Relaxed structures from a DFT study of these cases:
- the Ti-P pair (Ti on Cu's site and P on Cu's site) in Cu (Fm-3m); 108-site supercell
- Ti on Cu's site in Cu (Fm-3m); 108-site supercell
- P on Cu's site in Cu (Fm-3m); 108-site supercell

They can include metastable forms, forms that only their symmetry keeps from distorting, and reference structures, such as a clean host or a free molecule. Many lattices were held, and may come from another functional. Learned potentials proposed many of the starting structures, and made any amorphous part.

A supercell with Ti in place of Cu and P in place of Cu (106 Cu, 1 P and 1 Ti atoms), relaxed in r2SCAN:
108
Lattice="0 0 10.7158 10.7158 0 0 0 10.7158 0" pbc="T T T"
Cu 3.577 0.01 0
Cu 1.782 1.782 0
Cu 5.341 1.802 0
Cu 8.952 1.828 0
Cu 0.021 3.585 0
Cu 3.555 3.589 0
Cu 7.134 3.567 0
Cu 8.924 5.326 0
Cu 1.773 5.371 0
Cu 5.362 5.362 0
Cu 3.559 7.123 0
Cu 7.149 7.17 0
Cu 10.704 7.156 0
Cu 1.818 8.936 0
Cu 5.315 8.908 0
P 8.977 8.883 0
Ti 7.197 10.663 0
Cu 10.689 10.71 0
Cu 1.78 0.002 1.784
Cu 5.336 0 1.813
Cu 0.011 1.796 1.797
Cu 3.566 1.794 1.792
Cu 7.144 1.808 1.813
Cu 1.791 3.574 1.789
Cu 5.35 3.578 1.792
Cu 8.936 3.58 1.802
Cu 0.008 5.356 1.788
Cu 3.57 5.353 1.789
Cu 7.142 5.364 1.784
Cu 1.788 7.136 1.788
Cu 5.348 7.133 1.797
Cu 8.934 7.133 1.798
Cu 0.01 8.926 1.798
Cu 3.564 8.924 1.802
Cu 8.967 0.023 1.87
Cu 7.121 8.893 1.87
Cu 0.025 -0.001 3.596
Cu 3.555 0.004 3.586
Cu 7.138 0.006 3.579
Cu 1.79 1.791 3.577
Cu 5.346 1.798 3.581
Cu 8.937 1.806 3.596
Cu 0.012 3.575 3.577
Cu 3.568 3.576 3.576
Cu 7.14 3.589 3.586
Cu 1.791 5.352 3.576
Cu 5.353 5.354 3.577
Cu 8.94 5.354 3.574
Cu 0.011 7.133 3.572
Cu 3.569 7.132 3.577
Cu 7.144 7.119 3.596
Cu 1.79 8.92 3.574
Cu 5.337 8.922 3.596
Cu 8.943 8.916 3.618
Cu 1.794 -0.001 5.358
Cu 5.349 0.008 5.358
Cu 8.93 0.009 5.358
Cu 0.012 1.793 5.358
Cu 3.566 1.795 5.358
Cu 7.136 1.795 5.358
Cu 1.793 3.573 5.358
Cu 5.349 3.578 5.358
Cu 8.938 3.583 5.358
Cu 7.145 5.35 5.358
Cu 0.012 5.351 5.358
Cu 3.571 5.351 5.358
Cu 1.792 7.132 5.358
Cu 5.351 7.132 5.358
Cu 8.942 7.12 5.358
Cu 0.024 8.917 5.358
Cu 3.561 8.922 5.358
Cu 7.135 8.93 5.358
Cu 0.025 -0.001 7.12
Cu 3.555 0.004 7.13
Cu 7.138 0.006 7.137
Cu 1.79 1.791 7.139
Cu 5.346 1.798 7.135
Cu 8.937 1.806 7.12
Cu 0.012 3.575 7.139
Cu 3.568 3.576 7.14
Cu 7.14 3.589 7.13
Cu 1.791 5.352 7.14
Cu 5.353 5.354 7.139
Cu 8.94 5.354 7.142
Cu 0.011 7.133 7.144
Cu 3.569 7.132 7.139
Cu 7.144 7.119 7.12
Cu 1.79 8.92 7.142
Cu 5.337 8.922 7.12
Cu 8.943 8.916 7.098
Cu 8.967 0.023 8.846
Cu 7.121 8.893 8.846
Cu 1.78 0.002 8.931
Cu 5.336 0 8.903
Cu 0.011 1.796 8.919
Cu 3.566 1.794 8.924
Cu 7.144 1.808 8.903
Cu 1.791 3.574 8.927
Cu 5.35 3.578 8.924
Cu 8.936 3.58 8.914
Cu 0.008 5.356 8.927
Cu 3.57 5.353 8.927
Cu 7.142 5.364 8.931
Cu 1.788 7.136 8.927
Cu 5.348 7.133 8.919
Cu 8.934 7.133 8.917
Cu 0.01 8.926 8.917
Cu 3.564 8.924 8.914

A supercell with Ti in place of Cu and P in place of Cu (106 Cu, 1 P and 1 Ti atoms), relaxed in r2SCAN:
108
Lattice="0 0 10.7158 10.7158 0 0 0 10.7158 0" pbc="T T T"
P 3.601 0 0
Ti 7.167 0 0
Cu 10.69 0 0
Cu 1.79 1.79 0
Cu 5.328 1.823 0
Cu 8.961 1.824 0
Cu 0.017 3.589 0
Cu 3.559 3.615 0
Cu 7.147 3.569 0
Cu 1.776 5.358 0
Cu 5.369 5.358 0
Cu 8.93 5.358 0
Cu 0.017 7.127 0
Cu 3.559 7.101 0
Cu 7.147 7.146 0
Cu 1.79 8.926 0
Cu 5.328 8.893 0
Cu 8.961 8.892 0
Cu 1.79 0 1.79
Cu 5.328 0 1.823
Cu 8.961 0 1.824
Cu 0.016 1.794 1.794
Cu 3.563 1.801 1.801
Cu 7.14 1.819 1.819
Cu 1.784 3.578 1.794
Cu 5.352 3.587 1.798
Cu 8.939 3.582 1.797
Cu 0 5.358 1.793
Cu 3.565 5.358 1.803
Cu 7.15 5.358 1.789
Cu 1.784 7.138 1.794
Cu 5.352 7.129 1.798
Cu 8.939 7.134 1.797
Cu 0.016 8.921 1.794
Cu 3.563 8.915 1.801
Cu 7.14 8.897 1.819
Cu 0.017 0 3.589
Cu 3.559 0 3.615
Cu 7.147 0 3.569
Cu 1.784 1.794 3.578
Cu 5.352 1.798 3.587
Cu 8.939 1.797 3.582
Cu 0 3.578 3.578
Cu 3.566 3.58 3.58
Cu 7.146 3.59 3.59
Cu 1.779 5.358 3.579
Cu 5.356 5.358 3.581
Cu 8.934 5.358 3.579
Cu 0 7.138 3.578
Cu 3.566 7.136 3.58
Cu 7.146 7.125 3.59
Cu 1.784 8.922 3.578
Cu 5.352 8.917 3.587
Cu 8.939 8.919 3.582
Cu 1.776 0 5.358
Cu 5.369 0 5.358
Cu 8.93 0 5.358
Cu 0 1.793 5.358
Cu 3.565 1.803 5.358
Cu 7.15 1.789 5.358
Cu 1.779 3.579 5.358
Cu 5.356 3.581 5.358
Cu 8.934 3.579 5.358
Cu 3.565 5.358 5.358
Cu 7.147 5.358 5.358
Cu 10.713 5.358 5.358
Cu 1.779 7.137 5.358
Cu 5.356 7.135 5.358
Cu 8.934 7.136 5.358
Cu 0 8.923 5.358
Cu 3.565 8.913 5.358
Cu 7.15 8.927 5.358
Cu 0.017 0 7.127
Cu 3.559 0 7.101
Cu 7.147 0 7.146
Cu 1.784 1.794 7.138
Cu 5.352 1.798 7.129
Cu 8.939 1.797 7.134
Cu 0 3.578 7.138
Cu 3.566 3.58 7.136
Cu 7.146 3.59 7.125
Cu 1.779 5.358 7.137
Cu 5.356 5.358 7.135
Cu 8.934 5.358 7.136
Cu 0 7.138 7.138
Cu 3.566 7.136 7.136
Cu 7.146 7.125 7.125
Cu 1.784 8.922 7.138
Cu 5.352 8.917 7.129
Cu 8.939 8.919 7.134
Cu 1.79 0 8.926
Cu 5.328 0 8.893
Cu 8.961 0 8.892
Cu 0.016 1.794 8.921
Cu 3.563 1.801 8.915
Cu 7.14 1.819 8.897
Cu 1.784 3.578 8.922
Cu 5.352 3.587 8.917
Cu 8.939 3.582 8.919
Cu 0 5.358 8.923
Cu 3.565 5.358 8.913
Cu 7.15 5.358 8.927
Cu 1.784 7.138 8.922
Cu 5.352 7.129 8.917
Cu 8.939 7.134 8.919
Cu 0.016 8.921 8.921
Cu 3.563 8.915 8.915
Cu 7.14 8.897 8.897

A supercell with Ti in place of Cu and P in place of Cu (106 Cu, 1 P and 1 Ti atoms), relaxed in r2SCAN:
108
Lattice="0 0 10.7158 10.7158 0 0 0 10.7158 0" pbc="T T T"
Cu 1.787 1.785 0.003
Cu 5.326 1.818 0.002
Cu 8.957 1.813 0.035
Cu 0.015 3.587 0.004
Cu 3.557 3.592 -0.001
Cu 7.141 3.572 0.001
Cu 1.788 5.36 0
Cu 5.355 5.363 -0.001
Cu 8.928 5.359 0.003
Cu 0.02 7.129 -0.001
Cu 7.14 7.149 0.001
Cu 1.791 8.927 -0.001
Cu 5.323 8.894 0
Cu 8.962 8.898 0.002
Cu 0 10.713 0.001
Cu 3.577 10.712 0.001
Ti 7.129 10.701 0.017
Cu 0.022 1.791 1.796
Cu 3.564 1.794 1.794
Cu 7.13 1.817 1.82
Cu 1.793 3.581 1.788
Cu 5.346 3.589 1.792
Cu 8.935 3.594 1.796
Cu 0.009 5.365 1.788
Cu 3.567 5.363 1.789
Cu 7.138 5.365 1.786
Cu 1.791 7.139 1.789
Cu 5.344 7.134 1.794
Cu 8.938 7.136 1.794
Cu 0.017 8.918 1.792
Cu 3.562 8.915 1.794
Cu 7.137 8.89 1.821
Cu 1.793 10.71 1.786
Cu 5.318 10.709 1.821
Cu 8.961 10.702 1.82
Cu 8.938 1.794 3.546
Cu 1.791 1.791 3.573
Cu 5.349 1.795 3.583
Cu 0.01 3.582 3.567
Cu 3.569 3.582 3.573
Cu 7.139 3.593 3.588
Cu 1.791 5.363 3.572
Cu 5.349 5.364 3.575
Cu 8.935 5.363 3.573
Cu 0.01 7.141 3.573
Cu 3.567 7.139 3.578
Cu 7.139 7.127 3.59
Cu 1.792 8.921 3.575
Cu 5.344 8.916 3.583
Cu 8.939 8.921 3.583
Cu 0.021 10.711 3.588
Cu 3.555 10.711 3.59
Cu 7.139 10.711 3.569
Cu 0.009 1.795 5.341
Cu 3.567 1.792 5.348
Cu 8.939 3.581 5.341
Cu 8.936 7.139 5.348
Cu 1.783 -0.001 5.359
Cu 5.361 -0.001 5.359
Cu 8.931 0.002 5.354
Cu 7.146 1.787 5.354
Cu 1.785 3.578 5.353
Cu 5.355 3.58 5.357
Cu 0.006 5.357 5.353
Cu 3.567 5.36 5.358
Cu 7.143 5.355 5.359
Cu 1.788 7.139 5.358
Cu 5.351 7.137 5.359
Cu 0.008 8.927 5.357
Cu 3.565 8.923 5.359
Cu 7.143 8.933 5.359
Cu 0.011 0.005 7.129
Cu 1.813 1.793 7.138
Cu 5.323 1.795 7.136
P 8.951 1.807 7.104
Cu 0 3.572 7.137
Cu 3.566 3.586 7.14
Cu 7.149 3.583 7.129
Cu 1.781 5.353 7.14
Cu 5.356 5.355 7.139
Cu 8.936 5.385 7.138
Cu 0.014 7.138 7.14
Cu 3.565 7.137 7.139
Cu 7.136 7.126 7.128
Cu 1.783 8.928 7.139
Cu 5.349 8.921 7.132
Cu 8.939 8.895 7.136
Cu 3.554 10.707 7.128
Cu 7.146 0.002 7.15
Cu 1.784 0.001 8.932
Cu 8.958 0.006 8.904
Cu 0.01 1.794 8.93
Cu 3.56 1.795 8.932
Cu 7.15 1.814 8.904
Cu 1.781 3.576 8.928
Cu 5.355 3.583 8.923
Cu 8.938 3.582 8.93
Cu 0.004 5.353 8.928
Cu 3.566 5.359 8.924
Cu 7.145 5.356 8.932
Cu 1.787 7.138 8.924
Cu 5.347 7.133 8.921
Cu 8.939 7.132 8.932
Cu 0.011 8.926 8.923
Cu 3.562 8.919 8.921
Cu 7.142 8.901 8.9
Cu 5.329 10.714 8.9
Cu 3.555 7.127 10.714
